Relaxed surfaces of FeV2O6 (P-1)

Miller indices refer to the conventional cell with roughly a = 7.2 Å, b = 8.9 Å, c = 4.8 Å, alpha = 90.3°, beta = 93.7°, gamma = 102.0°. A slab's termination, or an adsorbate's site, needn't be the most stable one. Unless it was free, the lattice is the bulk crystal's, which may come from another functional.

A (100) slab (12 Fe, 72 O and 24 V atoms), relaxed in r2SCAN+U with the first 60 atoms held:
108
Lattice="9.6967 0 0 4.84 8.8642 0 0 0 29.022" pbc="T T F"
Fe 4.321 2.968 9.611
Fe 9.169 2.968 9.611
Fe 4.368 5.937 9.73
Fe 9.216 5.937 9.73
Fe 4.424 0.041 9.848
Fe 9.272 0.041 9.848
O 3.453 1.565 10.846
O 8.301 1.565 10.846
O 8.281 7.418 10.832
O 13.129 7.418 10.832
O 5.966 2.704 10.924
O 10.814 2.704 10.924
O 5.958 6.271 10.915
O 10.807 6.271 10.915
O 3.757 4.428 11.021
O 8.606 4.428 11.021
O 1.21 0.047 11.286
O 6.059 0.047 11.286
V 2.01 1.671 11.772
V 6.859 1.671 11.772
V 6.858 7.311 11.774
V 11.706 7.311 11.774
V 3.582 4.469 12.695
V 8.43 4.469 12.695
O 3.19 0.027 13.097
O 8.038 0.027 13.097
O 2.69 2.979 13.093
O 7.539 2.979 13.093
O 7.538 5.965 13.067
O 12.386 5.965 13.067
O 5.578 1.535 13.432
O 10.427 1.535 13.432
O 5.079 4.487 13.428
O 9.927 4.487 13.428
O 5.571 7.413 13.457
O 10.419 7.413 13.457
V 4.687 0.044 13.829
V 9.535 0.044 13.829
V 6.258 2.843 14.752
V 11.107 2.843 14.752
V 6.251 6.066 14.751
V 11.099 6.066 14.751
O 7.058 4.466 15.238
O 11.907 4.466 15.238
O 4.511 0.085 15.504
O 9.359 0.085 15.504
O 2.303 1.809 15.601
O 7.151 1.809 15.601
O 7.15 7.106 15.61
O 11.999 7.106 15.61
O 4.815 2.948 15.679
O 9.664 2.948 15.679
O 4.827 5.96 15.692
O 9.676 5.96 15.692
Fe 3.845 4.472 16.676
Fe 8.693 4.472 16.676
Fe 8.74 7.441 16.795
Fe 13.589 7.441 16.795
Fe 3.948 1.546 16.914
Fe 8.796 1.546 16.914
O 8.667 7.377 6.07
O 13.482 7.383 6.062
O 1.149 0.116 6.298
O 6.002 0.146 6.307
O 6.012 5.819 6.378
O 10.897 5.825 6.395
V 5.205 7.411 6.755
V 10.085 7.422 6.763
O 2.178 2.955 7.025
O 7.061 2.971 7.066
V 1.697 1.272 7.513
V 6.551 1.294 7.528
V 11.428 4.615 7.546
V 6.592 4.644 7.55
O 2.847 0.541 8.394
O 7.684 0.544 8.411
O 7.763 5.371 8.443
O 2.913 5.279 8.474
O 4.997 7.48 8.471
O 9.875 7.489 8.477
O 5.233 1.544 8.578
O 10.084 1.519 8.564
O 5.319 4.396 8.615
O 10.13 4.37 8.595
O 2.958 0.121 17.914
O 7.831 0.14 17.927
O 3.036 2.971 17.949
O 7.883 2.991 17.96
O 3.239 5.889 18.049
O 5.423 3.973 18.128
O 10.28 3.971 18.116
O 8.107 5.896 18.053
O 5.347 8.019 18.076
O 10.198 8.081 18.054
V 6.571 3.237 19.009
V 11.416 3.222 18.999
V 6.519 8.737 18.975
V 11.376 8.757 18.977
O 1.213 1.544 19.464
O 6.084 1.554 19.491
V 7.899 5.964 19.768
V 12.725 5.957 19.763
O 7.091 7.557 20.145
O 11.915 7.553 20.133
O 7.118 4.392 20.226
O 11.965 4.371 20.219
O 4.447 5.999 20.455
O 9.318 5.994 20.461

A (100) slab (12 Fe, 72 O and 24 V atoms), relaxed in r2SCAN+U with the first 30 atoms held:
108
Lattice="9.6967 0 0 4.84 8.8642 0 0 0 29.022" pbc="T T F"
O 8.667 7.377 6.07
O 13.482 7.383 6.062
O 1.149 0.116 6.297
O 6.002 0.146 6.306
O 6.012 5.819 6.378
O 10.897 5.825 6.394
V 5.205 7.411 6.755
V 10.085 7.422 6.763
O 2.178 2.955 7.025
O 7.061 2.971 7.066
V 1.697 1.272 7.513
V 6.551 1.294 7.527
V 6.592 4.644 7.55
V 11.428 4.615 7.546
O 2.847 0.541 8.393
O 7.684 0.544 8.41
O 7.763 5.371 8.443
O 2.913 5.279 8.474
O 4.997 7.48 8.471
O 9.875 7.489 8.476
O 5.233 1.544 8.577
O 10.084 1.519 8.563
O 5.319 4.396 8.615
O 10.13 4.37 8.594
Fe 4.321 2.968 9.61
Fe 9.169 2.968 9.61
Fe 4.368 5.937 9.729
Fe 9.216 5.937 9.729
Fe 4.424 0.041 9.848
Fe 9.272 0.041 9.848
O 3.429 1.552 10.822
O 8.29 1.582 10.808
O 8.228 7.412 10.797
O 13.075 7.407 10.787
O 5.95 2.685 10.916
O 10.808 2.697 10.895
O 5.924 6.241 10.944
O 10.774 6.235 10.939
O 3.758 4.392 11.009
O 8.583 4.424 11.029
O 1.169 0.04 11.299
O 6.031 0.041 11.288
V 1.987 1.652 11.749
V 6.84 1.646 11.754
V 6.847 7.288 11.779
V 11.695 7.283 11.775
V 3.574 4.439 12.686
V 8.417 4.446 12.699
O 3.174 0.006 13.069
O 8.022 0.01 13.052
O 2.662 2.97 13.069
O 7.512 2.965 13.074
O 12.403 5.943 13.056
O 7.544 5.952 13.07
O 5.515 1.555 13.387
O 10.355 1.565 13.384
O 5.071 4.427 13.435
O 9.923 4.44 13.443
O 5.59 7.405 13.481
O 10.44 7.401 13.473
V 4.683 0.036 13.787
V 9.529 0.043 13.78
V 6.159 2.919 14.709
V 11.001 2.921 14.708
V 6.298 6.105 14.786
V 11.14 6.096 14.781
O 7.049 4.453 15.231
O 11.896 4.451 15.232
O 4.514 0.07 15.459
O 9.353 0.075 15.451
O 2.164 1.811 15.51
O 7.013 1.811 15.517
O 7.232 7.118 15.641
O 12.082 7.112 15.628
O 4.721 2.972 15.675
O 9.569 2.973 15.681
O 4.911 5.965 15.758
O 9.759 5.967 15.762
Fe 3.73 1.535 16.669
Fe 8.58 1.534 16.675
Fe 3.895 4.492 16.787
Fe 8.742 4.493 16.79
Fe 8.827 7.452 16.867
Fe 13.672 7.451 16.858
O 2.998 0.165 17.885
O 7.843 0.161 17.884
O 2.959 2.983 17.902
O 7.811 2.982 17.908
O 3.284 5.921 18.092
O 8.13 5.921 18.096
O 5.387 8.063 18.129
O 10.236 8.057 18.141
O 5.366 3.939 18.222
O 10.215 3.947 18.223
V 6.577 3.219 19.035
V 11.426 3.222 19.032
V 6.589 8.764 19.001
V 11.441 8.761 19.006
O 1.311 1.536 19.56
O 6.164 1.533 19.566
V 7.94 5.966 19.814
V 12.795 5.964 19.811
O 7.174 4.383 20.229
O 12.028 4.382 20.227
O 7.163 7.586 20.163
O 12.021 7.584 20.166
O 4.523 5.99 20.493
O 9.362 5.993 20.499

A (100) slab with H added as an adsorbate (12 Fe, 1 H, 72 O and 24 V atoms, net moment 1 μB), relaxed in r2SCAN+U with the first 30 atoms held:
109
Lattice="9.6967 0 0 4.84 8.8642 0 0 0 29.022" pbc="T T F"
O 8.667 7.377 6.07
O 13.482 7.383 6.062
O 1.149 0.116 6.297
O 6.002 0.146 6.306
O 6.012 5.819 6.378
O 10.897 5.825 6.394
V 5.205 7.411 6.755
V 10.085 7.422 6.763
O 2.178 2.955 7.025
O 7.061 2.971 7.066
V 1.697 1.272 7.513
V 6.551 1.294 7.527
V 6.592 4.644 7.55
V 11.428 4.615 7.546
O 2.847 0.541 8.393
O 7.684 0.544 8.41
O 7.763 5.371 8.443
O 2.913 5.279 8.474
O 4.997 7.48 8.471
O 9.875 7.489 8.476
O 5.233 1.544 8.577
O 10.084 1.519 8.563
O 5.319 4.396 8.615
O 10.13 4.37 8.594
Fe 4.321 2.968 9.61
Fe 9.169 2.968 9.61
Fe 4.368 5.937 9.729
Fe 9.216 5.937 9.729
Fe 4.424 0.041 9.848
Fe 9.272 0.041 9.848
O 3.428 1.55 10.822
O 8.291 1.582 10.808
O 8.229 7.413 10.798
O 13.074 7.407 10.788
O 5.947 2.68 10.917
O 10.81 2.7 10.893
O 5.923 6.247 10.945
O 10.774 6.229 10.938
O 3.761 4.391 11.004
O 8.587 4.426 11.034
O 1.17 0.044 11.3
O 6.033 0.037 11.29
V 6.838 1.641 11.753
V 1.989 1.66 11.751
V 6.846 7.295 11.779
V 11.696 7.274 11.778
V 3.579 4.439 12.683
V 8.417 4.449 12.702
O 3.181 0.003 13.079
O 8.027 0.01 13.052
O 2.668 2.971 13.062
O 7.514 2.965 13.068
O 12.408 5.943 13.053
O 7.541 5.955 13.067
O 5.528 1.546 13.393
O 10.342 1.569 13.384
O 5.077 4.427 13.43
O 9.921 4.444 13.453
O 5.588 7.417 13.484
O 10.441 7.392 13.48
V 4.689 0.029 13.801
V 9.528 0.049 13.784
V 6.18 2.91 14.702
V 10.997 2.925 14.717
V 6.308 6.097 14.778
V 11.13 6.087 14.795
O 7.057 4.453 15.224
O 11.905 4.453 15.232
O 4.531 0.055 15.475
O 9.338 0.091 15.465
O 2.174 1.8 15.486
O 7.052 1.817 15.504
O 7.235 7.123 15.628
O 12.084 7.101 15.631
O 4.741 2.965 15.67
O 9.599 2.985 15.715
O 4.92 5.96 15.749
O 9.759 5.962 15.787
Fe 3.732 1.543 16.656
Fe 8.59 1.483 16.713
Fe 3.924 4.478 16.775
Fe 8.76 4.471 16.841
Fe 13.677 7.436 16.848
Fe 8.789 7.44 16.885
O 7.737 0.064 17.886
O 2.979 0.192 17.853
O 7.864 2.895 17.917
O 2.934 3.005 17.878
O 3.363 5.902 18.099
O 8.073 5.89 18.103
O 5.334 8.161 18.115
O 5.399 3.854 18.214
O 10.22 4.018 18.333
O 10.132 7.984 18.267
V 6.608 3.15 19.047
V 11.396 8.69 19.049
V 6.576 8.804 18.987
V 11.459 3.249 19.062
O 6.182 1.471 19.615
O 1.344 1.58 19.596
V 12.907 5.94 19.819
V 7.938 5.962 19.84
O 7.135 7.611 20.105
O 7.207 4.32 20.194
O 11.95 7.451 20.208
O 2.445 4.378 20.263
O 4.631 6.036 20.506
H 10.17 6.501 20.691
O 9.329 6.074 20.91

A (100) slab with H added as an adsorbate (12 Fe, 1 H, 72 O and 24 V atoms, net moment 1 μB), relaxed in r2SCAN+U with the first 30 atoms held:
109
Lattice="9.6967 0 0 4.84 8.8642 0 0 0 29.022" pbc="T T F"
O 8.667 7.377 6.07
O 13.482 7.383 6.062
O 1.149 0.116 6.297
O 6.002 0.146 6.306
O 6.012 5.819 6.378
O 10.897 5.825 6.394
V 5.205 7.411 6.755
V 10.085 7.422 6.763
O 2.178 2.955 7.025
O 7.061 2.971 7.066
V 1.697 1.272 7.513
V 6.551 1.294 7.527
V 6.592 4.644 7.55
V 11.428 4.615 7.546
O 2.847 0.541 8.393
O 7.684 0.544 8.41
O 7.763 5.371 8.443
O 2.913 5.279 8.474
O 4.997 7.48 8.471
O 9.875 7.489 8.476
O 5.233 1.544 8.577
O 10.084 1.519 8.563
O 5.319 4.396 8.615
O 10.13 4.37 8.594
Fe 4.321 2.968 9.61
Fe 9.169 2.968 9.61
Fe 4.368 5.937 9.729
Fe 9.216 5.937 9.729
Fe 4.424 0.041 9.848
Fe 9.272 0.041 9.848
O 3.43 1.554 10.823
O 8.295 1.583 10.806
O 8.228 7.415 10.803
O 13.081 7.403 10.779
O 5.952 2.676 10.913
O 10.812 2.708 10.889
O 10.78 6.223 10.937
O 3.765 4.388 11.012
O 8.574 4.435 11.033
O 5.92 6.248 10.954
O 6.045 0.03 11.259
O 1.167 0.052 11.282
V 6.838 1.63 11.746
V 1.986 1.659 11.745
V 6.839 7.304 11.783
V 11.703 7.274 11.77
V 3.574 4.431 12.69
V 8.405 4.462 12.701
O 12.859 8.86 13.04
O 3.152 0.008 13.072
O 2.648 2.97 13.074
O 7.514 2.974 13.065
O 12.41 5.944 13.062
O 7.54 5.976 13.085
O 5.487 1.515 13.358
O 10.333 1.578 13.375
O 9.911 4.452 13.446
O 5.06 4.386 13.45
O 5.61 7.444 13.481
O 10.439 7.395 13.463
V 4.665 0.029 13.786
V 9.524 0.043 13.777
V 6.195 2.896 14.643
V 10.953 2.929 14.688
V 6.386 6.128 14.839
V 11.124 6.125 14.775
O 11.853 4.464 15.212
O 7.1 4.558 15.294
O 4.527 0.054 15.468
O 9.348 0.095 15.456
O 2.106 1.836 15.528
O 7.012 1.802 15.526
O 12.082 7.108 15.647
O 9.529 3 15.687
O 4.921 6.036 15.718
O 7.265 7.19 15.705
O 4.704 3.025 15.801
O 9.757 5.994 15.779
Fe 3.737 1.569 16.563
Fe 3.818 4.542 16.552
Fe 8.572 1.557 16.662
Fe 8.692 4.519 16.753
Fe 13.721 7.475 16.828
Fe 8.886 7.492 16.904
O 3.017 0.214 17.871
O 7.884 0.157 17.901
O 3.003 3.009 17.941
O 7.731 3.007 17.952
O 3.42 5.874 18.068
O 8.198 5.934 18.149
O 10.202 3.91 18.227
O 5.429 8.054 18.169
O 10.249 8.165 18.284
H 4.331 3.27 18.563
O 5.223 3.718 18.73
V 6.64 8.775 19.003
V 11.419 3.221 19.052
V 11.563 8.729 19.087
V 6.736 3.126 19.277
O 1.333 1.54 19.588
V 3.241 5.896 19.781
O 6.508 1.492 19.874
V 8.055 6.009 19.857
O 12.066 4.369 20.228
O 12.162 7.5 20.159
O 7.253 7.608 20.178
O 7.375 4.357 20.322
O 4.651 5.911 20.498
O 9.493 6.084 20.504

A (100) slab with H added as an adsorbate (12 Fe, 1 H, 72 O and 24 V atoms, net moment 1 μB), relaxed in r2SCAN+U with the first 30 atoms held:
109
Lattice="9.6967 0 0 4.84 8.8642 0 0 0 29.022" pbc="T T F"
O 8.667 7.377 6.07
O 13.482 7.383 6.062
O 1.149 0.116 6.297
O 6.002 0.146 6.306
O 6.012 5.819 6.378
O 10.897 5.825 6.394
V 5.205 7.411 6.755
V 10.085 7.422 6.763
O 2.178 2.955 7.025
O 7.061 2.971 7.066
V 1.697 1.272 7.513
V 6.551 1.294 7.527
V 6.592 4.644 7.55
V 11.428 4.615 7.546
O 2.847 0.541 8.393
O 7.684 0.544 8.41
O 7.763 5.371 8.443
O 2.913 5.279 8.474
O 4.997 7.48 8.471
O 9.875 7.489 8.476
O 5.233 1.544 8.577
O 10.084 1.519 8.563
O 5.319 4.396 8.615
O 10.13 4.37 8.594
Fe 4.321 2.968 9.61
Fe 9.169 2.968 9.61
Fe 4.368 5.937 9.729
Fe 9.216 5.937 9.729
Fe 4.424 0.041 9.848
Fe 9.272 0.041 9.848
O 3.428 1.551 10.821
O 8.291 1.582 10.808
O 8.229 7.411 10.797
O 13.076 7.408 10.785
O 5.95 2.684 10.916
O 10.808 2.696 10.892
O 5.925 6.24 10.945
O 10.776 6.234 10.936
O 3.762 4.392 11.009
O 8.584 4.425 11.03
O 1.168 0.038 11.296
O 6.032 0.042 11.287
V 1.986 1.652 11.748
V 6.84 1.645 11.755
V 6.847 7.289 11.78
V 11.696 7.281 11.775
V 3.575 4.437 12.686
V 8.418 4.445 12.7
O 3.171 0.007 13.067
O 8.022 0.008 13.052
O 2.661 2.971 13.064
O 7.512 2.966 13.073
O 12.404 5.943 13.054
O 7.546 5.952 13.071
O 5.511 1.559 13.388
O 10.351 1.566 13.381
O 5.068 4.419 13.445
O 9.924 4.441 13.445
O 5.597 7.405 13.482
O 10.437 7.401 13.466
V 4.682 0.036 13.784
V 9.531 0.041 13.779
V 6.16 2.922 14.711
V 10.999 2.925 14.703
V 6.314 6.113 14.787
V 11.137 6.102 14.775
O 7.059 4.452 15.232
O 11.898 4.452 15.229
O 4.522 0.059 15.456
O 9.361 0.067 15.45
O 2.168 1.814 15.497
O 7.019 1.808 15.503
O 7.249 7.118 15.646
O 12.084 7.113 15.622
O 4.732 2.974 15.704
O 9.573 2.973 15.683
O 4.926 5.967 15.763
O 9.76 5.969 15.773
Fe 3.728 1.519 16.65
Fe 8.579 1.529 16.664
Fe 3.86 4.504 16.734
Fe 8.726 4.507 16.778
Fe 13.674 7.439 16.858
Fe 8.853 7.455 16.898
O 7.871 0.146 17.868
O 2.962 0.175 17.867
O 2.93 2.977 17.894
O 7.833 2.975 17.885
O 3.278 5.893 18.085
O 8.1 5.929 18.108
O 10.204 4.007 18.217
O 5.392 7.996 18.156
O 10.217 8.131 18.167
O 5.249 3.841 18.433
H 4.489 3.371 18.815
V 11.38 3.229 19.021
V 6.569 8.767 18.998
V 11.485 8.762 19.023
V 6.786 3.222 19.197
O 1.236 1.545 19.518
O 6.331 1.485 19.679
V 12.798 5.945 19.808
V 8.003 6.04 19.837
O 12.038 4.338 20.223
O 7.195 7.649 20.188
O 12.05 7.55 20.17
O 7.273 4.486 20.353
O 9.459 6.097 20.449
O 4.526 5.96 20.489

A (100) slab with H added as an adsorbate (12 Fe, 1 H, 72 O and 24 V atoms, net moment 1 μB), relaxed in r2SCAN+U with the first 30 atoms held:
109
Lattice="9.6967 0 0 4.84 8.8642 0 0 0 29.022" pbc="T T F"
O 8.667 7.377 6.07
O 13.482 7.383 6.062
O 1.149 0.116 6.297
O 6.002 0.146 6.306
O 6.012 5.819 6.378
O 10.897 5.825 6.394
V 5.205 7.411 6.755
V 10.085 7.422 6.763
O 2.178 2.955 7.025
O 7.061 2.971 7.066
V 1.697 1.272 7.513
V 6.551 1.294 7.527
V 6.592 4.644 7.55
V 11.428 4.615 7.546
O 2.847 0.541 8.393
O 7.684 0.544 8.41
O 7.763 5.371 8.443
O 2.913 5.279 8.474
O 4.997 7.48 8.471
O 9.875 7.489 8.476
O 5.233 1.544 8.577
O 10.084 1.519 8.563
O 5.319 4.396 8.615
O 10.13 4.37 8.594
Fe 4.321 2.968 9.61
Fe 9.169 2.968 9.61
Fe 4.368 5.937 9.729
Fe 9.216 5.937 9.729
Fe 4.424 0.041 9.848
Fe 9.272 0.041 9.848
O 3.434 1.55 10.818
O 8.291 1.58 10.811
O 8.235 7.409 10.801
O 13.079 7.405 10.795
O 5.949 2.682 10.918
O 10.813 2.695 10.89
O 5.93 6.24 10.943
O 10.778 6.231 10.935
O 3.762 4.394 11.005
O 8.591 4.426 11.034
O 1.177 0.038 11.288
O 6.032 0.037 11.293
V 1.992 1.65 11.743
V 6.839 1.644 11.757
V 6.85 7.289 11.778
V 11.696 7.276 11.779
V 3.58 4.44 12.683
V 8.426 4.45 12.704
O 3.186 0.005 13.072
O 8.021 0.004 13.055
O 2.673 2.969 13.057
O 7.52 2.971 13.07
O 12.399 5.938 13.059
O 7.546 5.955 13.075
O 5.53 1.547 13.391
O 10.36 1.555 13.375
O 5.075 4.427 13.434
O 9.934 4.446 13.449
O 5.591 7.412 13.478
O 10.434 7.382 13.478
V 4.695 0.029 13.792
V 9.526 0.038 13.782
V 6.177 2.927 14.707
V 11.023 2.886 14.693
V 6.313 6.111 14.786
V 11.114 6.057 14.79
O 7.048 4.462 15.235
O 11.911 4.451 15.238
O 4.537 0.059 15.468
O 9.345 0.072 15.457
O 2.207 1.782 15.486
O 7.046 1.827 15.51
O 12.05 7.077 15.628
O 9.63 2.948 15.678
O 4.743 2.975 15.683
O 7.23 7.135 15.65
O 9.717 5.928 15.78
O 4.91 5.983 15.752
Fe 3.759 1.542 16.662
Fe 8.595 1.52 16.692
Fe 3.884 4.525 16.754
Fe 8.793 4.454 16.837
Fe 13.665 7.448 16.847
Fe 8.807 7.446 16.872
O 7.782 0.112 17.838
O 2.993 0.198 17.886
O 2.989 3.006 17.889
O 7.922 2.986 17.896
O 3.288 5.955 18.1
O 5.371 8.128 18.136
O 5.34 4.099 18.208
O 8.063 5.939 18.186
O 10.184 7.933 18.19
O 10.287 4.066 18.259
V 6.502 3.181 18.901
V 11.481 3.285 19.036
V 11.406 8.702 18.991
V 6.576 8.837 18.993
O 6.119 1.446 19.512
O 1.304 1.609 19.549
V 12.86 5.998 19.821
V 7.877 6.064 19.863
O 12.049 7.57 20.201
O 7.154 7.685 20.202
O 2.417 4.403 20.259
O 7.099 4.385 20.366
O 4.608 6.056 20.477
O 9.282 6.034 20.584
H 7.418 3.995 21.187

A (100) slab with H added as an adsorbate (12 Fe, 1 H, 72 O and 24 V atoms, net moment 1 μB), relaxed in r2SCAN+U with the first 30 atoms held:
109
Lattice="9.6967 0 0 4.84 8.8642 0 0 0 29.022" pbc="T T F"
O 8.667 7.377 6.07
O 13.482 7.383 6.062
O 1.149 0.116 6.297
O 6.002 0.146 6.306
O 6.012 5.819 6.378
O 10.897 5.825 6.394
V 5.205 7.411 6.755
V 10.085 7.422 6.763
O 2.178 2.955 7.025
O 7.061 2.971 7.066
V 1.697 1.272 7.513
V 6.551 1.294 7.527
V 6.592 4.644 7.55
V 11.428 4.615 7.546
O 2.847 0.541 8.393
O 7.684 0.544 8.41
O 7.763 5.371 8.443
O 2.913 5.279 8.474
O 4.997 7.48 8.471
O 9.875 7.489 8.476
O 5.233 1.544 8.577
O 10.084 1.519 8.563
O 5.319 4.396 8.615
O 10.13 4.37 8.594
Fe 4.321 2.968 9.61
Fe 9.169 2.968 9.61
Fe 4.368 5.937 9.729
Fe 9.216 5.937 9.729
Fe 4.424 0.041 9.848
Fe 9.272 0.041 9.848
O 3.429 1.548 10.829
O 8.287 1.583 10.805
O 8.234 7.42 10.801
O 13.076 7.402 10.787
O 5.94 2.673 10.929
O 10.812 2.701 10.89
O 5.935 6.238 10.922
O 10.772 6.231 10.945
O 3.759 4.393 11.004
O 8.591 4.418 11.032
O 1.17 0.043 11.301
O 6.037 0.034 11.278
V 6.838 1.631 11.756
V 1.987 1.661 11.753
V 6.844 7.287 11.769
V 11.697 7.279 11.778
V 3.577 4.443 12.683
V 8.417 4.438 12.7
O 8.018 0.013 13.039
O 3.179 0.009 13.102
O 2.661 2.979 13.069
O 7.511 2.957 13.074
O 7.543 5.945 13.05
O 12.406 5.944 13.06
O 5.519 1.532 13.41
O 10.349 1.574 13.379
O 5.073 4.425 13.432
O 5.585 7.399 13.449
O 9.916 4.44 13.46
O 10.431 7.406 13.482
V 4.677 0.029 13.836
V 9.535 0.043 13.752
V 6.187 2.92 14.709
V 10.997 2.937 14.717
V 6.306 6.105 14.754
V 11.127 6.111 14.794
O 7.061 4.448 15.22
O 11.889 4.453 15.245
O 9.37 0.059 15.423
O 4.523 0.042 15.523
O 2.168 1.816 15.496
O 7.035 1.817 15.529
O 7.247 7.121 15.575
O 12.084 7.117 15.636
O 4.745 2.989 15.683
O 9.576 2.97 15.716
O 4.924 5.975 15.752
O 9.759 5.974 15.799
Fe 3.734 1.578 16.649
Fe 8.616 1.489 16.664
Fe 3.911 4.522 16.744
Fe 8.742 4.494 16.815
Fe 13.698 7.459 16.845
Fe 8.794 7.422 16.918
O 7.738 0.124 17.809
O 3.019 0.215 17.853
O 7.871 2.921 17.942
O 2.995 3.058 17.884
O 8.086 5.921 18.039
O 3.37 5.937 18.114
O 5.345 8.209 18.13
O 5.459 3.976 18.228
O 10.245 4.046 18.252
O 10.185 7.958 18.305
V 1.745 0.028 18.981
V 6.613 3.166 19.013
V 11.476 3.321 19.028
V 11.436 8.718 19.025
O 6.146 1.539 19.547
O 1.33 1.669 19.571
V 12.913 5.997 19.831
V 8.043 6.166 19.859
O 12.135 7.614 20.192
O 7.149 7.786 20.167
O 7.239 4.343 20.341
O 12.111 4.443 20.253
O 4.65 5.995 20.504
O 9.391 5.964 20.674
H 7.811 3.967 21.022

A (100) slab with H added as an adsorbate (12 Fe, 1 H, 72 O and 24 V atoms, net moment 1 μB), relaxed in r2SCAN+U with the first 30 atoms held:
109
Lattice="9.6967 0 0 4.84 8.8642 0 0 0 29.022" pbc="T T F"
O 8.667 7.377 6.07
O 13.482 7.383 6.062
O 1.149 0.116 6.297
O 6.002 0.146 6.306
O 6.012 5.819 6.378
O 10.897 5.825 6.394
V 5.205 7.411 6.755
V 10.085 7.422 6.763
O 2.178 2.955 7.025
O 7.061 2.971 7.066
V 1.697 1.272 7.513
V 6.551 1.294 7.527
V 6.592 4.644 7.55
V 11.428 4.615 7.546
O 2.847 0.541 8.393
O 7.684 0.544 8.41
O 7.763 5.371 8.443
O 2.913 5.279 8.474
O 4.997 7.48 8.471
O 9.875 7.489 8.476
O 5.233 1.544 8.577
O 10.084 1.519 8.563
O 5.319 4.396 8.615
O 10.13 4.37 8.594
Fe 4.321 2.968 9.61
Fe 9.169 2.968 9.61
Fe 4.368 5.937 9.729
Fe 9.216 5.937 9.729
Fe 4.424 0.041 9.848
Fe 9.272 0.041 9.848
O 3.43 1.553 10.816
O 8.291 1.583 10.811
O 8.234 7.405 10.794
O 13.073 7.408 10.793
O 5.953 2.693 10.915
O 10.808 2.688 10.889
O 5.93 6.229 10.942
O 10.769 6.244 10.948
O 3.751 4.4 11.006
O 8.593 4.424 11.044
O 1.183 0.025 11.262
O 6.025 0.051 11.283
V 1.984 1.637 11.738
V 6.839 1.65 11.753
V 6.85 7.283 11.772
V 11.692 7.292 11.784
V 8.421 4.446 12.714
V 3.569 4.458 12.683
O 3.172 0.005 13.051
O 2.661 2.983 13.053
O 7.51 2.966 13.084
O 7.545 5.954 13.081
O 12.395 5.958 13.07
O 12.833 8.861 13.052
O 10.32 1.516 13.346
O 5.508 1.569 13.381
O 5.067 4.443 13.433
O 9.921 4.43 13.468
O 5.587 7.401 13.474
O 10.428 7.418 13.475
V 4.681 0.044 13.771
V 9.503 0.029 13.781
V 11.035 2.885 14.628
V 6.152 2.926 14.705
V 6.288 6.108 14.778
V 11.161 6.095 14.836
O 7.03 4.464 15.229
O 11.91 4.552 15.301
O 4.509 0.107 15.452
O 9.34 0.069 15.461
O 2.19 1.799 15.485
O 6.968 1.812 15.547
O 4.711 3.006 15.674
O 4.895 5.972 15.747
O 7.206 7.121 15.666
O 12.057 7.181 15.663
O 9.542 2.976 15.766
O 9.732 6.009 15.786
Fe 8.59 1.574 16.63
Fe 3.729 1.56 16.656
Fe 8.828 4.449 16.749
Fe 3.838 4.504 16.721
Fe 8.81 7.509 16.802
Fe 13.664 7.468 16.823
O 2.945 0.183 17.89
O 7.841 0.194 17.914
O 2.926 3.001 17.902
O 7.785 3.046 17.956
O 3.33 5.939 18.1
O 10.18 8.193 18.125
O 8.223 5.996 18.185
O 5.352 8.085 18.167
O 5.337 3.947 18.265
O 10.208 4.012 18.356
V 6.561 8.79 19.006
V 11.424 8.805 18.998
V 11.445 3.243 19.074
V 6.563 3.255 19.064
O 1.311 1.549 19.599
O 6.189 1.566 19.622
V 7.982 6.016 19.831
V 12.842 5.979 19.803
O 11.83 7.493 20.147
O 7.18 4.53 20.24
O 7.169 7.54 20.162
O 2.433 4.394 20.261
O 4.548 6.141 20.519
H 10.249 6.647 20.515
O 9.472 6.08 20.711
